Relaxed surfaces of Ca2AlLiNi4Mg12O20 (Cm)

Miller indices refer to the conventional cell with roughly a = 8.5 Å, b = 8.5 Å, c = 10.8 Å, beta = 101.3°. A slab's termination, or an adsorbate's site, needn't be the most stable one. Unless it was free, the lattice is the bulk crystal's, which may come from another functional.

A (010) slab (3 Al, 6 Ca, 3 Li, 36 Mg, 12 Ni and 60 O atoms), relaxed in r2SCAN+rVV10+U with the first 40 atoms held:
120
Lattice="8.4521 0 0 2.1256 10.6115 0 0 0 25.7556" pbc="T T F"
O 2.094 0.001 11.734
Mg 4.229 -0.001 11.734
O 6.358 0.023 11.734
Mg 8.448 0.005 11.734
Mg 2.091 2.049 11.734
O 4.226 2.022 11.734
Mg 6.359 2.077 11.734
O 8.45 2.176 11.734
O 1.931 4.086 11.734
O 6.523 4.131 11.734
Ca 4.176 4.258 11.734
Al 8.497 4.256 11.734
O 8.543 6.211 11.734
Ca 6.36 6.437 11.734
Li 2.115 6.48 11.734
O 4.168 6.475 11.734
Mg 4.175 8.51 11.734
Mg 8.519 8.538 11.734
O 2.107 8.584 11.734
O 6.375 8.628 11.734
O 8.455 4.223 13.669
O 8.452 0.013 13.834
O 2.114 2.106 13.846
O 6.34 2.106 13.845
Ni 8.452 2.089 13.835
Mg 2.111 4.234 13.807
O 2.127 6.332 13.759
Mg 8.469 6.429 13.828
Ni 2.126 8.479 13.812
O 8.464 8.503 13.82
Mg 4.239 10.603 13.849
Mg 8.465 10.603 13.841
O 4.226 0.013 13.856
Ni 4.226 2.089 13.855
Mg 6.337 4.234 13.884
O 6.353 6.332 13.931
Mg 4.243 6.429 13.863
O 4.238 8.503 13.871
Ni 6.352 8.479 13.879
O 4.229 4.223 14.022
Ca 8.331 4.268 7.24
Ca 2.166 6.421 7.19
O 2.361 4.1 7.443
O 8.395 6.489 7.441
O 8.448 2.027 7.498
O 6.114 4.021 7.493
O 4.332 6.112 7.49
O 2.201 8.629 7.465
O 6.309 8.614 7.527
Mg 0.003 0.005 7.602
O 2.14 0.049 7.557
Mg 4.22 0.022 7.613
Mg 6.304 2.018 7.614
Mg 2.14 2.072 7.602
O 4.223 2.157 7.552
Li 6.307 6.546 7.588
Mg 8.366 8.519 7.579
Mg 4.301 8.614 7.583
O 8.441 10.605 7.56
Al 4.28 4.223 7.665
O 4.227 4.22 9.504
O 2.127 6.338 9.525
O 6.352 6.332 9.529
O 2.11 2.12 9.648
Ni 4.225 2.086 9.643
Ni 8.453 2.11 9.616
Mg 6.377 4.239 9.576
Mg 2.077 4.263 9.612
Mg 4.214 6.424 9.573
Mg 8.491 6.403 9.567
Ni 2.127 8.452 9.616
O 4.235 8.499 9.616
Ni 6.348 8.479 9.603
O 0.001 0.011 9.658
Mg 2.108 0 9.656
O 4.225 0.012 9.657
O 6.343 2.103 9.658
O 8.455 4.236 9.724
O 8.468 8.49 9.653
Mg 8.47 10.594 9.661
O 2.133 0.021 15.937
O 6.319 0.002 15.934
O 8.453 2.018 15.941
O 4.227 2.18 15.94
Li 6.341 6.462 15.919
O 2.147 8.617 15.944
O 6.331 8.566 15.947
Mg 2.127 10.609 15.949
Mg 2.132 2.079 15.952
Mg 6.322 2.057 15.957
O 2.307 4.136 15.955
O 6.156 4.11 15.963
Al 4.273 4.255 15.975
Ca 8.404 4.257 15.967
O 4.325 6.215 15.977
Ca 2.126 6.419 16.003
O 8.376 6.476 15.978
Mg 4.289 8.532 15.952
Mg 8.401 8.51 15.957
Mg 6.349 10.609 15.951
O 4.232 4.208 17.917
O 4.222 0.008 18.041
Ni 4.233 2.081 17.991
Ni 8.45 2.097 18.027
Ni 2.124 8.498 18.03
O 4.234 8.49 18.013
Ni 6.349 8.451 17.989
Mg 4.24 10.604 18.03
Mg 8.463 10.599 18.041
O 2.12 2.104 18.061
O 6.337 2.098 18.058
Mg 2.127 4.193 18.12
Mg 6.332 4.234 18.066
Mg 4.307 6.411 18.057
Mg 8.391 6.437 18.114
O 8.465 8.518 18.059
O 2.13 10.61 18.062
O 8.459 4.213 18.205
O 6.34 6.356 18.246
O 2.136 6.354 18.27

A (40-1) slab (5 Al, 10 Ca, 5 Li, 60 Mg, 20 Ni and 100 O atoms), relaxed in r2SCAN+rVV10+U with the first 40 atoms held:
200
Lattice="8.4471 0 0 4.2236 21.2229 0 0 0 23.8375" pbc="T T F"
O 4.224 4.118 11.736
O 8.447 16.81 11.831
O 4.224 0.011 11.895
Mg 8.447 2.036 11.939
O 2.112 2.094 11.917
Mg 4.224 2.064 11.897
O 6.335 2.094 11.917
Mg 2.073 4.222 11.922
Mg 6.374 4.222 11.922
O 2.026 6.319 11.908
O 6.421 6.319 11.908
Ca 4.224 6.424 11.902
Li 8.447 6.467 11.92
Ni 2.079 8.467 11.912
Ni 6.369 8.467 11.912
O 4.224 8.616 11.889
O 8.447 8.571 11.931
Mg 4.224 10.598 11.912
O 6.346 10.612 11.915
Mg 8.447 10.604 11.919
O 10.548 10.612 11.915
O 4.224 12.621 11.917
Ni 6.345 12.688 11.917
Ni 10.549 12.688 11.917
O 8.447 12.775 11.919
O 6.512 14.822 11.917
O 10.382 14.822 11.917
Al 8.447 14.855 11.875
Mg 6.353 17.028 11.906
Mg 10.541 17.028 11.906
O 6.361 19.102 11.913
Mg 8.447 19.137 11.858
O 10.533 19.102 11.913
O 4.224 21.212 11.934
Mg 6.339 21.202 11.915
Mg 10.555 21.202 11.915
Ca 4.224 14.857 11.969
O 4.224 17.074 11.981
Mg 4.224 19.109 11.976
O 8.447 4.074 12.101
Ca 8.447 6.417 7.282
Ca 8.447 14.81 7.4
O 8.447 17.063 7.439
O 8.447 4.097 7.525
O 4.223 16.699 7.519
O 8.447 0.014 7.675
O 2.128 2.071 7.704
O 6.319 2.071 7.704
Mg 8.447 2.083 7.716
Mg 2.198 4.236 7.706
Mg 6.25 4.236 7.706
O 2.2 6.349 7.666
O 6.247 6.349 7.666
Li 4.224 6.454 7.733
O 4.224 8.591 7.731
O 8.447 8.63 7.671
O 2.148 10.645 7.731
Mg 4.223 10.592 7.735
O 6.299 10.646 7.731
Mg 8.447 10.59 7.739
O 8.447 12.606 7.707
O 4.223 12.862 7.696
O 6.131 14.792 7.69
O 10.763 14.792 7.69
Mg 6.382 17.024 7.722
Mg 10.513 17.024 7.722
O 6.279 19.089 7.694
O 10.615 19.089 7.694
Mg 4.223 19.239 7.725
O 8.447 21.184 7.716
Mg 2.118 0.004 7.773
Mg 6.329 0.004 7.773
Mg 4.224 2.055 7.783
Ni 2.176 8.451 7.751
Ni 6.271 8.451 7.751
Ni 6.314 12.671 7.784
Ni 10.581 12.671 7.784
Al 4.224 14.797 7.83
Mg 8.447 19.089 7.77
O 4.224 4.069 7.87
O 4.224 6.217 9.718
Mg 2.09 6.41 9.746
Mg 6.357 6.41 9.746
O 8.447 6.469 9.696
O 4.224 14.74 9.686
Mg 8.447 0.006 9.831
O 8.447 2.01 9.824
Ni 2.122 2.094 9.805
O 4.224 2.135 9.829
Ni 6.325 2.094 9.805
O 2.298 4.219 9.81
O 6.149 4.219 9.81
Al 4.224 4.271 9.759
Ca 8.447 4.276 9.811
O 2.137 8.496 9.813
Mg 4.224 8.502 9.763
O 6.31 8.496 9.814
Mg 8.447 8.466 9.81
Mg 2.112 10.579 9.821
O 4.224 10.639 9.81
Mg 6.335 10.579 9.821
O 8.447 10.614 9.84
Mg 4.224 12.668 9.826
O 6.331 12.721 9.831
Mg 8.447 12.667 9.81
O 10.563 12.721 9.831
Mg 6.425 14.833 9.789
Mg 10.469 14.833 9.789
O 6.434 16.926 9.777
O 10.461 16.926 9.777
Ca 4.224 17.043 9.764
Ni 6.369 19.086 9.799
O 8.447 19.145 9.813
Ni 10.525 19.086 9.799
O 4.224 19.228 9.8
O 6.346 21.205 9.828
Mg 8.447 21.213 9.82
O 10.549 21.205 9.829
O 8.447 14.716 9.928
Li 8.447 17.01 9.853
O 8.447 14.727 13.896
O 4.224 1.986 14.004
Ni 2.099 2.081 14.03
Ni 6.348 2.081 14.03
O 8.447 2.131 14.017
O 1.924 4.215 14.034
O 6.523 4.215 14.034
Al 8.447 4.293 14.03
Mg 8.447 8.449 14.003
O 2.09 8.492 14.013
O 6.357 8.492 14.013
O 4.224 10.62 14.018
Mg 6.345 10.574 14.007
O 8.447 10.628 13.992
Mg 10.549 10.574 14.007
Mg 4.224 12.648 14.02
O 6.33 12.718 14.007
Mg 8.447 12.683 14.025
O 10.564 12.718 14.007
Mg 6.343 14.817 14.046
Mg 10.552 14.817 14.046
O 6.237 16.914 14.035
O 10.657 16.914 14.035
Li 4.224 17.079 13.954
Ni 6.303 19.074 14.024
Ni 10.591 19.074 14.024
O 4.224 19.15 14.028
O 8.447 19.189 14.002
Mg 4.224 21.216 14.011
O 6.326 21.191 14
Mg 8.447 21.199 14
O 10.568 21.191 14
Ca 4.224 4.244 14.083
O 8.447 6.227 14.096
Mg 2.075 6.401 14.068
Mg 6.372 6.401 14.068
O 4.224 6.468 14.095
Mg 4.224 8.492 14.063
Ca 8.447 16.986 14.081
O 4.224 14.715 14.166
O 8.447 4.111 16.01
Al 4.224 14.843 15.977
Mg 4.224 19.151 16.038
O 2.095 2.045 16.127
Mg 4.224 2.011 16.118
O 6.352 2.045 16.127
Mg 8.447 2.072 16.054
Mg 2.187 4.208 16.142
Mg 6.26 4.208 16.142
Li 4.224 6.522 16.124
Ni 2.183 8.446 16.07
Ni 6.265 8.446 16.07
O 4.224 8.611 16.125
O 8.447 8.596 16.107
O 2.139 10.641 16.099
Mg 4.224 10.598 16.102
O 6.308 10.641 16.099
Mg 8.447 10.58 16.076
O 8.447 12.613 16.135
Ni 6.306 12.669 16.053
Ni 10.589 12.669 16.053
O 4.224 12.852 16.144
Mg 6.219 17.012 16.083
Mg 10.675 17.012 16.083
O 6.289 19.072 16.135
Mg 8.447 19.122 16.127
O 10.606 19.072 16.135
O 4.224 21.202 16.114
Mg 6.323 21.202 16.056
Mg 10.571 21.202 16.056
O 2.198 6.34 16.151
O 6.25 6.34 16.151
O 6.131 14.802 16.155
O 10.763 14.802 16.155
O 8.447 21.162 16.153
O 4.224 3.99 16.286
O 4.224 16.731 16.293
O 8.447 17.05 16.361
Ca 8.447 6.393 16.495
Ca 8.447 14.79 16.553

A (010) slab (5 Al, 10 Ca, 5 Li, 60 Mg, 20 Ni and 100 O atoms), relaxed in r2SCAN+rVV10+U with the first 80 atoms held:
200
Lattice="8.4521 0 0 2.1256 10.6115 0 0 0 34.2027" pbc="T T F"
O 8.455 4.223 13.669
O 8.452 0.013 13.834
O 2.114 2.106 13.846
O 6.34 2.106 13.845
Ni 8.452 2.089 13.835
Mg 2.111 4.234 13.807
O 2.127 6.332 13.759
Mg 8.469 6.429 13.828
Ni 2.126 8.479 13.812
O 8.464 8.503 13.82
Mg 4.239 10.603 13.849
Mg 8.465 10.603 13.841
O 4.226 0.013 13.856
Ni 4.226 2.089 13.855
Mg 6.337 4.234 13.884
O 6.353 6.332 13.931
Mg 4.243 6.429 13.863
O 4.238 8.503 13.871
Ni 6.352 8.479 13.879
O 4.229 4.223 14.022
Mg 0.003 -0.001 15.957
O 2.132 0.023 15.957
Mg 4.222 0.005 15.957
O 6.32 0.001 15.957
Mg 6.317 2.049 15.957
O 8.452 2.022 15.957
Mg 2.133 2.077 15.957
O 4.224 2.176 15.957
O 2.297 4.131 15.957
O 6.157 4.086 15.957
Al 4.271 4.256 15.957
Ca 8.403 4.258 15.957
O 4.317 6.211 15.957
Ca 2.134 6.437 15.957
Li 6.341 6.48 15.957
O 8.394 6.475 15.957
Mg 4.293 8.538 15.957
Mg 8.401 8.51 15.957
O 2.149 8.628 15.957
O 6.333 8.584 15.957
O 4.229 4.223 17.892
Mg 6.337 4.234 18.031
O 6.353 6.332 17.983
O 4.238 8.503 18.043
Ni 6.352 8.479 18.036
O 4.226 0.013 18.058
O 8.452 0.013 18.08
O 2.114 2.106 18.069
Ni 4.226 2.089 18.059
O 6.34 2.106 18.069
Ni 8.452 2.089 18.079
Mg 2.111 4.234 18.107
Mg 4.243 6.429 18.051
Mg 8.469 6.429 18.087
Ni 2.126 8.479 18.102
O 8.464 8.503 18.095
Mg 4.239 10.603 18.065
Mg 8.465 10.603 18.073
O 8.455 4.223 18.246
O 2.127 6.332 18.155
O 2.094 0.001 20.181
Mg 4.229 -0.001 20.181
O 6.358 0.023 20.181
Mg 8.448 0.005 20.181
Mg 2.091 2.049 20.181
O 4.226 2.022 20.181
Mg 6.359 2.077 20.181
O 8.45 2.176 20.181
O 1.931 4.086 20.181
O 6.523 4.131 20.181
Ca 4.176 4.258 20.181
Al 8.497 4.256 20.181
O 8.543 6.211 20.181
Ca 6.36 6.437 20.181
Li 2.115 6.48 20.181
O 4.168 6.475 20.181
Mg 4.175 8.51 20.181
Mg 8.519 8.538 20.181
O 2.107 8.584 20.181
O 6.375 8.628 20.181
Ca 8.331 4.265 7.236
Ca 2.169 6.42 7.178
O 2.364 4.095 7.441
O 8.396 6.49 7.428
O 8.447 2.024 7.502
O 6.114 4.015 7.493
O 4.333 6.106 7.486
O 2.203 8.63 7.461
O 6.307 8.617 7.528
Mg 0.003 0.005 7.61
Mg 4.22 0.024 7.624
O 2.139 0.05 7.567
Mg 6.304 2.014 7.622
Mg 2.14 2.07 7.609
O 4.223 2.152 7.56
Li 6.303 6.547 7.581
Mg 8.364 8.52 7.577
Mg 4.3 8.62 7.586
O 8.44 10.604 7.569
Al 4.281 4.218 7.666
O 4.228 4.217 9.507
O 2.126 6.34 9.507
O 6.351 6.333 9.518
Ni 8.453 2.11 9.618
Mg 6.376 4.236 9.572
Mg 2.079 4.267 9.603
Mg 4.209 6.421 9.566
Mg 8.493 6.401 9.55
Ni 2.127 8.449 9.611
O 4.236 8.5 9.618
Ni 6.347 8.48 9.605
Mg 2.109 0 9.669
O 4.224 0.012 9.673
O 8.453 0.01 9.667
O 2.111 2.12 9.656
Ni 4.225 2.084 9.656
O 6.341 2.099 9.668
O 8.454 4.233 9.707
O 8.465 8.488 9.651
Mg 8.468 10.591 9.674
Mg 2.085 2.064 11.74
Mg 6.366 2.08 11.745
O 8.454 2.194 11.731
O 1.924 4.112 11.713
O 6.537 4.136 11.724
Ca 4.174 4.259 11.743
Al 8.498 4.262 11.717
O 8.553 6.207 11.702
Ca 6.36 6.432 11.716
Li 2.112 6.474 11.734
O 4.154 6.47 11.715
Mg 4.168 8.5 11.735
Mg 8.524 8.512 11.729
O 2.106 8.564 11.723
O 6.375 8.62 11.744
Mg 10.573 10.605 11.743
O 2.089 0.002 11.751
O 6.363 0.016 11.751
O 4.225 2.022 11.757
Mg 6.356 10.606 11.76
O 8.456 4.227 22.112
O 2.124 6.335 22.249
O 4.226 0.01 22.296
O 8.452 0.009 22.274
O 2.115 2.11 22.289
Ni 4.227 2.094 22.297
O 6.339 2.113 22.29
Ni 8.453 2.092 22.277
Mg 2.113 4.238 22.263
Mg 6.337 4.236 22.334
Mg 4.234 6.423 22.319
Mg 8.473 6.424 22.282
Ni 2.124 8.471 22.26
O 4.237 8.496 22.315
Ni 6.351 8.476 22.316
O 8.463 8.496 22.265
Mg 4.238 10.602 22.291
Mg 8.465 10.604 22.285
O 6.352 6.334 22.38
O 4.23 4.232 22.472
O 2.133 0.021 24.38
O 6.319 0.002 24.377
O 8.454 2.017 24.385
Mg 2.133 2.078 24.397
Mg 6.321 2.057 24.402
O 4.228 2.18 24.385
O 2.307 4.134 24.407
O 6.156 4.11 24.412
Al 4.273 4.256 24.427
Ca 8.404 4.256 24.416
O 4.326 6.214 24.433
Li 6.343 6.466 24.366
O 8.374 6.475 24.434
Mg 4.29 8.531 24.397
Mg 8.401 8.509 24.402
O 2.146 8.617 24.394
O 6.331 8.566 24.393
Mg 2.127 10.608 24.391
Mg 6.349 10.608 24.392
Ca 2.126 6.419 24.474
Ni 4.234 2.079 26.436
O 4.232 4.206 26.367
Ni 6.349 8.453 26.435
O 0.005 -0.001 26.507
O 4.223 0.007 26.483
O 2.121 2.101 26.507
O 6.337 2.096 26.503
Ni 8.45 2.094 26.473
Mg 6.332 4.232 26.515
Mg 4.309 6.412 26.513
Ni 2.124 8.501 26.48
O 4.234 8.491 26.46
O 8.466 8.519 26.507
Mg 4.241 10.603 26.474
Mg 8.463 10.599 26.484
Mg 2.127 4.189 26.574
Mg 8.388 6.438 26.568
O 8.459 4.21 26.654
O 2.137 6.353 26.735
O 6.34 6.357 26.701

A (40-1) slab (8 Al, 16 Ca, 8 Li, 96 Mg, 32 Ni and 160 O atoms), relaxed in r2SCAN+rVV10+U with the first 88 atoms held:
320
Lattice="8.4471 0 0 4.2236 21.2229 0 0 0 30.1766" pbc="T T F"
Ca 4.224 14.857 11.969
O 4.224 17.074 11.981
Mg 4.224 19.109 11.976
O 8.447 4.074 12.101
O 8.447 14.727 13.849
O 8.447 6.196 13.944
O 4.224 2.007 14.03
Ni 2.102 2.074 14.03
Ni 6.345 2.074 14.03
O 8.447 2.161 14.032
O 1.935 4.208 14.03
O 6.512 4.208 14.03
Al 8.447 4.241 13.988
Mg 2.094 6.414 14.019
Mg 6.353 6.414 14.019
O 2.086 8.488 14.026
O 6.361 8.488 14.026
Mg 8.447 8.523 13.971
Mg 2.108 10.588 14.028
O 4.224 10.598 14.047
Mg 6.339 10.588 14.028
O 8.447 10.62 14.008
O 6.336 12.703 14.03
Mg 8.447 12.673 14.01
O 10.559 12.703 14.03
Mg 6.297 14.831 14.035
Mg 10.597 14.831 14.035
O 6.249 16.928 14.021
O 10.645 16.928 14.021
Ca 8.447 17.033 14.015
Li 4.224 17.076 14.033
Ni 6.302 19.076 14.025
Ni 10.592 19.076 14.025
O 4.224 19.18 14.044
O 8.447 19.225 14.002
Mg 4.224 21.213 14.032
O 6.324 21.22 14.028
Mg 8.447 21.207 14.025
O 10.57 21.22 14.028
Ca 4.224 4.243 14.082
O 4.224 6.46 14.094
Mg 4.224 8.495 14.089
Mg 4.224 12.645 14.052
O 4.224 14.682 14.214
O 8.447 4.113 15.962
O 8.447 0.006 16.121
O 2.111 2.089 16.143
O 6.336 2.089 16.143
Mg 8.447 2.059 16.123
Mg 2.15 4.217 16.148
Mg 6.297 4.217 16.148
O 2.198 6.314 16.134
O 6.249 6.314 16.134
Ca 8.447 6.419 16.128
Li 4.224 6.462 16.146
Ni 2.145 8.462 16.138
Ni 6.302 8.462 16.138
O 8.447 8.611 16.115
O 2.123 10.606 16.141
Mg 4.224 10.599 16.145
O 6.324 10.606 16.141
Mg 8.447 10.593 16.138
O 8.447 12.616 16.143
Ni 6.325 12.683 16.143
Ni 10.569 12.683 16.143
O 4.224 12.77 16.145
O 6.159 14.817 16.143
O 10.736 14.817 16.143
Al 4.224 14.85 16.101
O 4.224 16.805 16.057
Mg 6.318 17.023 16.132
Mg 10.577 17.023 16.132
Mg 4.224 19.132 16.084
O 6.31 19.097 16.139
O 10.585 19.097 16.139
Mg 6.331 21.197 16.141
Mg 10.563 21.197 16.141
Mg 4.224 2.031 16.165
O 4.224 8.566 16.157
Ca 8.447 14.852 16.195
O 8.447 17.069 16.207
Mg 8.447 19.104 16.202
O 8.447 21.207 16.16
O 4.224 4.068 16.328
O 4.224 14.722 18.075
Al 4.224 4.236 18.214
O 4.224 6.191 18.17
Mg 4.224 8.518 18.197
Ca 8.447 6.419 7.27
Ca 8.447 14.812 7.407
O 8.447 17.066 7.431
O 8.447 4.094 7.519
O 4.223 16.701 7.52
O 8.447 0.015 7.683
O 2.127 2.07 7.708
O 6.32 2.07 7.708
Mg 8.447 2.078 7.716
Mg 2.199 4.233 7.699
Mg 6.249 4.233 7.699
O 2.201 6.348 7.659
O 6.247 6.348 7.658
Li 4.224 6.462 7.726
Ni 2.177 8.458 7.749
Ni 6.27 8.458 7.749
O 4.224 8.595 7.733
O 8.447 8.632 7.668
O 2.148 10.642 7.737
Mg 4.223 10.6 7.741
O 6.299 10.642 7.737
Mg 8.447 10.592 7.741
O 8.447 12.603 7.707
O 4.223 12.856 7.702
O 6.128 14.788 7.69
O 10.766 14.788 7.69
Mg 6.381 17.026 7.722
Mg 10.513 17.026 7.722
O 6.279 19.093 7.697
O 10.615 19.093 7.697
Mg 4.223 19.237 7.731
O 8.447 21.185 7.724
Mg 2.118 -0.001 7.78
Mg 6.329 -0.001 7.78
Mg 4.224 2.048 7.785
Ni 6.313 12.672 7.789
Ni 10.581 12.672 7.789
Al 4.224 14.796 7.833
Mg 8.447 19.087 7.774
O 4.224 4.063 7.866
O 4.224 6.211 9.711
Mg 2.09 6.413 9.732
Mg 6.357 6.413 9.732
O 8.447 6.467 9.681
O 4.224 14.738 9.689
Mg 8.447 0.005 9.841
O 8.447 2.013 9.83
Ni 2.122 2.09 9.806
O 4.224 2.141 9.835
Ni 6.325 2.09 9.806
O 2.298 4.217 9.809
O 6.15 4.217 9.809
Al 4.224 4.266 9.75
Ca 8.447 4.278 9.796
O 2.138 8.495 9.814
Mg 4.224 8.512 9.766
O 6.309 8.495 9.814
Mg 8.447 8.465 9.799
Mg 2.113 10.584 9.828
O 4.224 10.637 9.82
Mg 6.334 10.584 9.828
O 8.447 10.612 9.844
Mg 4.224 12.668 9.839
O 6.33 12.719 9.835
Mg 8.447 12.671 9.809
O 10.564 12.719 9.835
Mg 6.425 14.836 9.79
Mg 10.469 14.836 9.79
O 6.433 16.929 9.771
O 10.461 16.929 9.771
Ca 4.224 17.043 9.769
Ni 6.37 19.082 9.805
O 8.447 19.145 9.815
Ni 10.524 19.082 9.805
O 4.224 19.23 9.804
O 6.346 21.209 9.838
Mg 8.447 21.207 9.829
O 10.548 21.209 9.838
O 8.447 14.718 9.908
Li 8.447 17.006 9.862
O 4.224 4.122 11.742
O 8.447 16.802 11.826
O 4.224 -0.001 11.905
O 2.113 2.092 11.927
Mg 4.224 2.071 11.9
O 6.334 2.092 11.927
Mg 8.447 2.051 11.937
Mg 2.067 4.226 11.908
Mg 6.38 4.226 11.908
O 2.012 6.324 11.892
O 6.435 6.324 11.892
Ca 4.224 6.416 11.888
Li 8.447 6.462 11.919
Ni 2.073 8.452 11.91
Ni 6.374 8.452 11.91
O 4.224 8.612 11.9
O 8.447 8.553 11.917
Mg 4.224 10.591 11.927
O 6.35 10.615 11.927
Mg 8.447 10.587 11.912
O 10.544 10.615 11.927
O 4.224 12.622 11.936
Ni 6.349 12.69 11.93
Ni 10.546 12.69 11.93
O 8.447 12.807 11.907
O 6.519 14.83 11.905
Al 8.447 14.848 11.867
O 10.375 14.83 11.905
Mg 6.35 17.023 11.914
Mg 10.544 17.023 11.914
O 6.363 19.091 11.914
Mg 8.447 19.134 11.865
O 10.531 19.091 11.914
O 4.224 21.209 11.946
Mg 6.34 21.207 11.929
Mg 10.554 21.207 11.929
O 8.447 2.008 18.238
Ni 2.126 2.07 18.239
Ni 6.321 2.07 18.239
Mg 2.14 6.409 18.235
Mg 6.307 6.409 18.235
O 2.139 8.476 18.248
O 6.309 8.476 18.248
Mg 2.114 10.592 18.239
O 4.224 10.607 18.225
Mg 6.333 10.592 18.239
Mg 4.224 12.677 18.237
O 4.224 19.217 18.221
Mg 4.224 21.2 18.235
O 6.349 21.22 18.241
O 10.545 21.22 18.241
O 4.224 2.177 18.264
O 2.297 4.211 18.261
O 6.15 4.211 18.261
Ca 8.447 4.241 18.279
O 8.447 6.457 18.316
Mg 8.447 8.496 18.291
O 8.447 10.591 18.26
O 6.34 12.704 18.251
Mg 8.447 12.663 18.288
O 10.554 12.704 18.251
Mg 6.38 14.836 18.282
Mg 10.514 14.836 18.282
O 6.432 16.929 18.267
O 10.463 16.929 18.267
Ca 4.224 17.019 18.258
Li 8.447 17.059 18.265
Ni 6.373 19.056 18.252
Ni 10.521 19.056 18.252
O 8.447 19.16 18.281
Mg 8.447 21.19 18.262
O 8.447 14.717 18.468
O 4.224 4.111 20.25
O 0 0.002 20.345
O 4.224 0.007 20.326
Mg 8.447 2.034 20.34
O 2.106 2.098 20.337
O 6.341 2.098 20.337
Li 8.447 6.464 20.272
O 4.224 8.574 20.338
Mg 4.224 10.58 20.331
O 6.345 10.581 20.329
Mg 8.447 10.594 20.339
O 10.549 10.581 20.329
O 4.224 12.594 20.339
Mg 6.344 21.184 20.337
Mg 10.551 21.184 20.337
Mg 4.224 2.069 20.357
Mg 2.116 4.203 20.374
Mg 6.331 4.203 20.374
O 2.014 6.3 20.373
O 6.433 6.3 20.373
Ca 4.224 6.37 20.413
Ni 2.077 8.454 20.353
Ni 6.37 8.454 20.353
O 8.447 8.536 20.356
Ni 6.348 12.685 20.374
O 8.447 12.745 20.356
Ni 10.547 12.685 20.374
Ca 4.224 14.849 20.44
O 6.521 14.824 20.386
O 10.373 14.824 20.386
Al 8.447 14.908 20.398
Mg 6.372 17.012 20.428
Mg 10.522 17.012 20.428
O 4.224 17.075 20.444
Mg 4.224 19.104 20.4
O 6.357 19.098 20.353
Mg 8.447 19.054 20.353
O 10.537 19.097 20.353
O 8.447 4.097 20.488
O 8.447 16.836 20.459
Al 8.447 4.227 22.302
O 2.084 0.022 22.431
O 6.363 0.022 22.431
Ni 2.081 2.055 22.382
Ni 6.366 2.055 22.382
Mg 1.996 6.396 22.416
Mg 6.452 6.396 22.416
Mg 8.447 8.528 22.366
Mg 6.349 10.579 22.388
O 8.447 10.584 22.444
Mg 10.546 10.579 22.388
Mg 8.447 12.671 22.395
O 8.447 14.716 22.362
Ni 6.264 19.064 22.412
Ni 10.63 19.064 22.412
Mg 4.224 21.215 22.432
Mg 8.447 21.19 22.41
O 4.224 1.993 22.469
O 8.447 2.23 22.469
O 1.903 4.182 22.485
O 6.544 4.182 22.485
O 2.064 8.458 22.467
Mg 4.224 8.503 22.459
O 6.383 8.458 22.467
O 4.224 10.545 22.486
Mg 4.224 12.609 22.46
O 6.352 12.648 22.466
O 10.542 12.648 22.466
Mg 6.258 14.812 22.495
Mg 10.636 14.812 22.495
O 6.249 16.948 22.504
O 10.646 16.948 22.504
Li 4.224 17.145 22.474
O 4.224 19.224 22.463
O 8.447 19.207 22.452
O 8.447 6.114 22.628
O 4.224 14.589 22.636
O 4.224 6.436 22.697
Ca 4.224 4.174 22.867
Ca 8.447 17.006 22.853
